Relaxed structures: Cmcm HfSi2(010) on Fm-3m Au(111)

5 cells of HfSi2(010) on 9 of Au(111), with [101] along [1-21]; the film is strained by +1.6% and −2.3% in the plane and +0.6% along its normal. The learned potential PET-MAD placed the film on the substrate, for up to three pairs of terminations. DFT then relaxed up to 6 Å on each side of the interface, with the rest of the substrate held and the rest of the film rigid, and the same atoms of each slab alone.

The interface (45 Au, 20 Hf and 40 Si atoms), relaxed in r2SCAN+rVV10:
105
Lattice="0 5.0357 0 -13.0831 -2.5178 0 0 0 38.4" pbc="T T F"
Au -13.082 -0.842 6.933
Au -10.174 -0.842 6.933
Au -7.267 -0.842 6.933
Au -11.628 1.676 6.933
Au -8.721 1.676 6.933
Au -5.813 1.676 6.933
Au -2.906 1.676 6.933
Au -4.359 4.194 6.933
Au -1.452 4.194 6.933
Au -11.629 -0.004 9.36
Au -8.722 -0.004 9.36
Au -5.814 -0.004 9.36
Au -2.907 -0.004 9.36
Au -10.176 2.514 9.36
Au -7.268 2.514 9.36
Au -4.361 2.514 9.36
Au -1.454 2.514 9.36
Au 0 5.032 9.36
Au -11.629 -1.679 11.732
Au -8.722 -1.679 11.732
Au -10.176 0.839 11.732
Au -7.268 0.839 11.732
Au -4.361 0.839 11.732
Au -1.454 0.839 11.732
Au -5.815 3.357 11.732
Au -2.907 3.357 11.732
Au 0 3.357 11.732
Au -10.168 -0.849 14.056
Au -7.252 -0.85 14.084
Au -11.631 1.715 14.122
Au -8.723 1.727 14.097
Au -5.831 1.681 14.114
Au -2.929 1.672 14.094
Au -0.019 1.667 14.063
Au -4.343 4.19 14.104
Au -1.456 4.234 14.1
Au -11.639 -0.053 16.327
Au -8.694 0.095 16.34
Au -5.744 -0.037 16.439
Au -1.499 2.611 16.372
Au -4.443 2.483 16.498
Au -2.837 0.083 16.573
Au -13.035 2.507 16.629
Au -10.2 2.521 16.632
Au -7.333 2.591 16.615
Si -8.928 -1.213 18.42
Si -11.569 1.24 18.429
Si -1.133 1.302 18.441
Si -6.311 1.256 18.485
Si -3.722 3.785 18.494
Hf -11.573 -1.26 19.232
Hf -8.931 1.288 19.243
Hf -3.725 1.272 19.287
Hf -6.315 3.785 19.271
Hf -1.118 3.804 19.254
Si -10.257 0.016 21.338
Si -12.873 2.537 21.34
Si -10.257 2.535 21.344
Si -7.643 2.53 21.348
Si -12.873 0.016 21.351
Si -7.641 0.015 21.359
Si -5.024 0.023 21.362
Si -2.405 0.011 21.363
Si -5.024 2.54 21.371
Si -2.405 2.531 21.357
Hf -8.949 -1.242 23.482
Hf -11.566 1.275 23.482
Hf -6.333 1.275 23.482
Hf -1.099 1.275 23.482
Hf -3.716 3.793 23.482
Si -11.564 -1.243 24.256
Si -8.948 1.274 24.256
Si -3.715 1.274 24.256
Si -6.331 3.792 24.256
Si -1.098 3.792 24.256
Si -12.871 0.019 25.805
Si -7.638 0.019 25.805
Si -2.405 0.019 25.805
Si -10.255 2.537 25.805
Si -5.021 2.537 25.805
Hf -10.256 0.019 26.579
Hf -5.022 0.019 26.579
Hf -12.872 2.537 26.579
Hf -7.639 2.537 26.579
Hf -2.406 2.537 26.579
Si -11.565 -1.236 28.691
Si -8.947 -1.237 28.695
Si -11.564 1.28 28.695
Si -8.948 1.282 28.691
Si -6.331 1.28 28.695
Si -3.715 1.282 28.691
Si -1.098 1.28 28.695
Si -6.331 3.8 28.691
Si -3.714 3.798 28.695
Si -1.098 3.8 28.691
Hf -12.874 0.02 30.766
Hf -7.641 0.02 30.766
Hf -2.408 0.02 30.766
Hf -10.258 2.538 30.766
Hf -5.024 2.538 30.766
Si -10.257 0.02 31.484
Si -5.024 0.02 31.484
Si -12.873 2.538 31.484
Si -7.64 2.538 31.484
Si -2.407 2.538 31.484

The strained slab of Cmcm HfSi2(010) alone (20 Hf and 40 Si atoms), relaxed in r2SCAN+rVV10:
60
Lattice="0 5.0357 0 -13.0831 -2.5178 0 0 0 25.92" pbc="T T F"
Si -8.943 -1.239 6.523
Si -11.56 1.279 6.523
Si -6.327 1.279 6.523
Si -1.094 1.279 6.523
Si -3.71 3.797 6.523
Hf -11.56 -1.239 7.208
Hf -8.943 1.279 7.208
Hf -3.71 1.279 7.208
Hf -6.327 3.796 7.208
Hf -1.093 3.796 7.208
Si -12.869 0.02 9.3
Si -10.252 0.02 9.298
Si -7.635 0.02 9.3
Si -5.019 0.02 9.298
Si -2.402 0.02 9.3
Si -12.868 2.538 9.298
Si -10.252 2.537 9.3
Si -7.635 2.538 9.298
Si -5.019 2.537 9.3
Si -2.402 2.538 9.298
Hf -8.944 -1.239 11.412
Hf -11.56 1.278 11.412
Hf -6.327 1.278 11.412
Hf -1.094 1.278 11.412
Hf -3.711 3.796 11.412
Si -11.559 -1.24 12.186
Si -8.943 1.277 12.186
Si -3.709 1.278 12.186
Si -6.326 3.795 12.186
Si -1.093 3.795 12.186
Si -12.866 0.022 13.735
Si -7.633 0.022 13.735
Si -2.4 0.022 13.735
Si -10.25 2.54 13.735
Si -5.016 2.54 13.735
Hf -10.25 0.022 14.509
Hf -5.017 0.022 14.509
Hf -12.867 2.54 14.509
Hf -7.634 2.54 14.509
Hf -2.401 2.54 14.509
Si -11.559 -1.233 16.62
Si -8.942 -1.234 16.625
Si -11.559 1.284 16.625
Si -8.943 1.285 16.62
Si -6.326 1.284 16.625
Si -3.709 1.285 16.62
Si -1.092 1.284 16.625
Si -6.326 3.803 16.62
Si -3.709 3.801 16.625
Si -1.093 3.803 16.62
Hf -12.869 0.023 18.696
Hf -7.636 0.023 18.696
Hf -2.402 0.023 18.696
Hf -10.252 2.541 18.696
Hf -5.019 2.541 18.696
Si -10.252 0.023 19.413
Si -5.018 0.023 19.413
Si -12.868 2.541 19.413
Si -7.635 2.541 19.413
Si -2.402 2.541 19.413

The interface (45 Au, 20 Hf and 40 Si atoms), relaxed in r2SCAN+rVV10:
105
Lattice="0 5.0357 0 -13.0831 -2.5178 0 0 0 38.4" pbc="T T F"
Au -13.082 -0.842 7.066
Au -10.174 -0.842 7.066
Au -7.267 -0.842 7.066
Au -11.628 1.676 7.066
Au -8.721 1.676 7.066
Au -5.813 1.676 7.066
Au -2.906 1.676 7.066
Au -4.359 4.194 7.066
Au -1.452 4.194 7.066
Au -11.629 -0.004 9.494
Au -8.722 -0.004 9.494
Au -5.814 -0.004 9.494
Au -2.907 -0.004 9.494
Au -10.176 2.514 9.494
Au -7.268 2.514 9.494
Au -4.361 2.514 9.494
Au -1.454 2.514 9.494
Au 0 5.032 9.494
Au -11.629 -1.679 11.865
Au -8.722 -1.679 11.865
Au -10.176 0.839 11.865
Au -7.268 0.839 11.865
Au -4.361 0.839 11.865
Au -1.454 0.839 11.865
Au -5.815 3.357 11.865
Au -2.907 3.357 11.865
Au 0 3.357 11.865
Au -13.06 -0.86 14.223
Au -7.283 -0.863 14.225
Au -10.169 -0.809 14.209
Au -4.362 -0.819 14.229
Au -11.618 1.689 14.243
Au -8.717 1.69 14.222
Au -5.769 1.659 14.237
Au -2.9 1.702 14.214
Au -1.489 4.185 14.23
Au -7.16 2.344 16.605
Au -1.356 2.408 16.632
Au -10.148 2.665 16.648
Au -0.087 4.89 16.6
Au -5.949 -0.16 16.655
Au -11.616 0.037 16.664
Au -8.78 0.085 16.651
Au -3.041 0.215 16.681
Au -4.231 2.729 16.699
Hf -7.652 -1.264 18.926
Hf -12.861 -1.25 18.941
Hf -5.002 1.187 18.922
Hf -2.392 3.695 18.926
Hf -10.234 1.13 18.961
Si -10.262 -1.371 19.593
Si -7.615 1.241 19.593
Si -2.395 1.183 19.581
Si -12.849 1.251 19.592
Si -5.021 3.707 19.558
Si -11.556 -0.057 21.175
Si -6.312 -0.048 21.157
Si -1.083 -0.044 21.173
Si -8.939 2.459 21.18
Si -3.712 2.455 21.152
Hf -8.933 -0.058 21.985
Hf -3.701 -0.06 21.979
Hf -11.554 2.463 21.989
Hf -6.321 2.468 21.981
Hf -1.091 2.47 21.983
Si -12.864 -1.314 24.082
Si -10.244 -1.312 24.082
Si -7.63 -1.314 24.082
Si -12.861 1.205 24.082
Si -10.247 1.204 24.082
Si -7.628 1.206 24.082
Si -5.014 1.204 24.082
Si -2.394 1.206 24.082
Si -5.011 3.723 24.082
Si -2.397 3.722 24.082
Hf -11.556 -0.054 26.19
Hf -6.323 -0.054 26.19
Hf -1.09 -0.054 26.19
Hf -8.94 2.463 26.19
Hf -3.707 2.463 26.19
Si -8.938 -0.056 26.964
Si -3.705 -0.055 26.964
Si -11.555 2.462 26.964
Si -6.322 2.462 26.964
Si -1.089 2.462 26.964
Si -12.862 -1.315 28.534
Si -7.629 -1.315 28.534
Si -10.245 1.203 28.534
Si -5.012 1.203 28.534
Si -2.395 3.721 28.534
Hf -10.246 -1.314 29.213
Hf -12.863 1.204 29.213
Hf -7.63 1.204 29.213
Hf -2.396 1.204 29.213
Hf -5.013 3.722 29.213
Si -11.557 -0.052 31.373
Si -8.932 -0.056 31.362
Si -6.324 -0.052 31.373
Si -3.699 -0.056 31.362
Si -1.09 -0.052 31.373
Si -11.549 2.462 31.362
Si -8.94 2.466 31.373
Si -6.316 2.462 31.362
Si -3.707 2.466 31.373
Si -1.083 2.462 31.362

The strained slab of Cmcm HfSi2(010) alone (20 Hf and 40 Si atoms), relaxed in r2SCAN+rVV10:
60
Lattice="0 5.0357 0 -13.0831 -2.5178 0 0 0 26.88" pbc="T T F"
Si -12.883 1.218 6.919
Si -4.982 3.689 6.93
Hf -4.99 1.172 7.743
Hf -2.387 3.711 7.7
Hf -7.527 -1.366 7.798
Hf -12.877 -1.301 7.751
Hf -10.343 1.236 7.796
Si -10.251 -1.29 8.375
Si -7.617 1.16 8.385
Si -2.391 1.194 8.463
Si -3.821 2.588 9.746
Si -6.197 -0.198 9.769
Si -11.666 0.067 9.771
Si -0.967 4.838 9.752
Si -8.935 2.453 9.904
Hf -8.934 -0.065 10.705
Hf -3.635 0.01 10.732
Hf -6.342 2.371 10.74
Hf -1.15 2.381 10.731
Hf -11.526 2.535 10.74
Si -12.86 -1.325 12.823
Si -10.241 -1.323 12.822
Si -7.627 -1.325 12.823
Si -12.857 1.194 12.822
Si -10.244 1.193 12.823
Si -7.624 1.194 12.822
Si -5.01 1.193 12.823
Si -2.391 1.194 12.822
Si -5.008 3.712 12.822
Si -2.394 3.711 12.823
Hf -11.553 -0.065 14.93
Hf -6.32 -0.066 14.93
Hf -1.087 -0.066 14.93
Hf -8.936 2.452 14.93
Hf -3.703 2.452 14.93
Si -8.935 -0.066 15.704
Si -3.702 -0.066 15.704
Si -11.552 2.451 15.704
Si -6.318 2.451 15.704
Si -1.085 2.451 15.704
Si -12.858 -1.326 17.274
Si -7.625 -1.326 17.274
Si -10.242 1.192 17.274
Si -5.009 1.192 17.274
Si -2.392 3.71 17.274
Hf -10.243 -1.325 17.954
Hf -12.859 1.193 17.954
Hf -7.626 1.193 17.954
Hf -2.393 1.193 17.954
Hf -5.01 3.711 17.954
Si -11.553 -0.063 20.113
Si -8.929 -0.067 20.102
Si -6.32 -0.063 20.113
Si -3.696 -0.067 20.102
Si -1.087 -0.063 20.113
Si -11.546 2.451 20.102
Si -8.937 2.455 20.113
Si -6.312 2.451 20.102
Si -3.704 2.455 20.113
Si -1.079 2.451 20.102

The interface (45 Au, 20 Hf and 40 Si atoms), relaxed in r2SCAN+rVV10:
105
Lattice="0 5.0357 0 -13.0831 -2.5178 0 0 0 38.4" pbc="T T F"
Au -13.082 -0.842 7.248
Au -10.174 -0.842 7.248
Au -7.267 -0.842 7.248
Au -11.628 1.676 7.248
Au -8.721 1.676 7.248
Au -5.813 1.676 7.248
Au -2.906 1.676 7.248
Au -4.359 4.194 7.248
Au -1.452 4.194 7.248
Au -11.629 -0.004 9.676
Au -8.722 -0.004 9.676
Au -5.814 -0.004 9.676
Au -2.907 -0.004 9.676
Au -10.176 2.514 9.676
Au -7.268 2.514 9.676
Au -4.361 2.514 9.676
Au -1.454 2.514 9.676
Au 0 5.032 9.676
Au -11.629 -1.679 12.047
Au -8.722 -1.679 12.047
Au -10.176 0.839 12.047
Au -7.268 0.839 12.047
Au -4.361 0.839 12.047
Au -1.454 0.839 12.047
Au -5.815 3.357 12.047
Au -2.907 3.357 12.047
Au 0 3.357 12.047
Au -7.304 -0.863 14.41
Au -8.719 1.617 14.43
Au -2.903 1.619 14.436
Au -11.604 1.66 14.379
Au -5.814 1.675 14.35
Au -0.018 1.657 14.384
Au -4.315 4.171 14.399
Au -10.161 -0.859 14.456
Au -1.455 4.174 14.456
Au -13.021 -2.502 16.747
Au -11.664 0.015 16.739
Au -5.799 0.014 16.663
Au -7.246 2.528 16.736
Au -4.386 2.539 16.736
Au -10.108 2.527 16.783
Au -1.508 2.534 16.8
Au -2.918 0.021 17.123
Au -8.662 0.012 17.206
Si -7.148 -1.268 19.007
Si -12.399 -1.24 18.966
Si -12.402 1.276 18.958
Si -7.143 1.306 19
Si -4.557 1.29 18.977
Si -4.565 3.779 18.973
Si -9.835 -1.279 19.065
Si -9.832 1.313 19.061
Si -1.887 1.31 19.066
Si -1.887 3.766 19.063
Hf -11.09 0.021 21.105
Hf -5.857 0.021 21.057
Hf -0.623 0.02 21.108
Hf -8.474 2.538 21.117
Hf -3.241 2.536 21.108
Si -8.473 0.021 21.887
Si -3.24 0.018 21.884
Si -11.089 2.538 21.891
Si -5.856 2.538 21.873
Si -0.625 2.537 21.89
Si -7.16 -1.24 23.446
Si -4.549 1.28 23.446
Si -12.397 -1.239 23.461
Si -9.78 1.279 23.453
Si -1.931 3.796 23.451
Hf -9.78 -1.239 24.19
Hf -12.397 1.278 24.19
Hf -7.163 1.278 24.19
Hf -1.93 1.278 24.19
Hf -4.547 3.796 24.19
Si -11.089 0.017 26.298
Si -8.47 0.018 26.297
Si -5.856 0.017 26.298
Si -3.237 0.018 26.297
Si -0.623 0.017 26.298
Si -11.086 2.536 26.297
Si -8.473 2.535 26.298
Si -5.853 2.536 26.297
Si -3.239 2.535 26.298
Si -0.62 2.536 26.297
Hf -12.398 -1.242 28.375
Hf -7.165 -1.242 28.375
Hf -9.781 1.276 28.375
Hf -4.548 1.276 28.375
Hf -1.931 3.793 28.375
Si -9.781 -1.244 29.225
Si -12.397 1.274 29.225
Si -7.164 1.274 29.225
Si -1.931 1.274 29.225
Si -4.547 3.792 29.225
Si -11.093 0.017 30.998
Si -5.86 0.017 30.998
Si -0.627 0.017 30.998
Si -8.477 2.535 30.998
Si -3.244 2.534 30.998
Hf -8.475 0.017 31.232
Hf -3.241 0.017 31.232
Hf -11.091 2.535 31.232
Hf -5.858 2.535 31.232
Hf -0.625 2.535 31.232

The strained slab of Cmcm HfSi2(010) alone (20 Hf and 40 Si atoms), relaxed in r2SCAN+rVV10:
60
Lattice="0 5.0357 0 -13.0831 -2.5178 0 0 0 25.6" pbc="T T F"
Si -12.391 -1.253 6.643
Si -7.158 -1.253 6.643
Si -9.775 1.265 6.643
Si -4.541 1.265 6.643
Si -1.925 3.783 6.643
Si -9.776 -1.252 6.658
Si -12.392 1.265 6.658
Si -7.159 1.265 6.658
Si -1.926 1.265 6.658
Si -4.543 3.783 6.658
Hf -11.084 0.006 8.852
Hf -5.85 0.006 8.852
Hf -0.617 0.006 8.852
Hf -8.467 2.524 8.852
Hf -3.234 2.524 8.852
Si -8.467 0.006 9.497
Si -3.234 0.006 9.497
Si -11.083 2.524 9.497
Si -5.85 2.524 9.497
Si -0.617 2.524 9.497
Si -12.392 -1.252 11.092
Si -7.159 -1.252 11.092
Si -9.775 1.266 11.092
Si -4.542 1.266 11.092
Si -1.925 3.783 11.092
Hf -9.775 -1.252 11.868
Hf -12.392 1.265 11.868
Hf -7.159 1.265 11.868
Hf -1.925 1.265 11.868
Hf -4.542 3.783 11.868
Si -11.084 0.004 13.976
Si -8.465 0.005 13.975
Si -5.851 0.004 13.976
Si -3.232 0.005 13.975
Si -0.618 0.004 13.976
Si -11.082 2.523 13.975
Si -8.468 2.522 13.976
Si -5.848 2.523 13.975
Si -3.235 2.522 13.976
Si -0.615 2.523 13.975
Hf -12.393 -1.255 16.053
Hf -7.16 -1.255 16.053
Hf -9.776 1.262 16.053
Hf -4.543 1.262 16.053
Hf -1.927 3.78 16.053
Si -9.776 -1.257 16.903
Si -12.392 1.261 16.903
Si -7.159 1.261 16.903
Si -1.926 1.261 16.903
Si -4.543 3.779 16.903
Si -11.088 0.004 18.676
Si -5.855 0.004 18.676
Si -0.622 0.004 18.676
Si -8.472 2.521 18.676
Si -3.239 2.521 18.676
Hf -8.47 0.004 18.91
Hf -3.237 0.004 18.91
Hf -11.086 2.522 18.91
Hf -5.853 2.522 18.91
Hf -0.62 2.522 18.91
